Relaxed crystal structures

CsKCd2F6 (P4/mmm), relaxed in HSE06:
{"group": "P4/mmm", "cell": {"a": 4.458, "c": 8.913}, "sites": [["Cs", "1a", 0, 0, 0], ["K", "1b", 0, 0, 0.5], ["Cd", "2h", 0.5, 0.5, 0.2535], ["F", "1c", 0.5, 0.5, 0], ["F", "1d", 0.5, 0.5, 0.5], ["F", "4i", 0, 0.5, 0.2604]]}

CsCdF3 (Pm-3m), relaxed in HSE06:
{"group": "Pm-3m", "cell": {"a": 4.505}, "sites": [["Cs", "1a", 0, 0, 0], ["Cd", "1b", 0.5, 0.5, 0.5], ["F", "3c", 0, 0.5, 0.5]]}

CsTl4F5 (I-4), relaxed in HSE06:
{"group": "I-4", "cell": {"a": 8.88, "c": 6.338}, "sites": [["Cs", "2a", 0, 0, 0], ["F", "2b", 0, 0, 0.5], ["Tl", "8g", 0.1951, 0.4304, 0.003], ["F", "8g", 0.8957, 0.3063, 0.1198]]}

CsTl4F5 (I-4), relaxed in HSE06:
{"group": "I-4", "cell": {"a": 10.578, "c": 5.237}, "sites": [["Cs", "2a", 0, 0, 0], ["F", "2c", 0, 0.5, 0.25], ["Tl", "8g", 0.1681, 0.3897, 0.995], ["F", "8g", 0.0603, 0.2304, 0.2703]]}

CsTl4F5 (R-3m), relaxed in HSE06:
{"group": "R-3m", "cell": {"a": 4.066, "c": 49.544}, "sites": [["Cs", "3a", 0, 0, 0], ["Tl", "6c", 0, 0, 0.1989], ["Tl", "6c", 0, 0, 0.4032], ["F", "6c", 0, 0, 0.1022], ["F", "6c", 0, 0, 0.2963], ["F", "3b", 0, 0, 0.5]]}
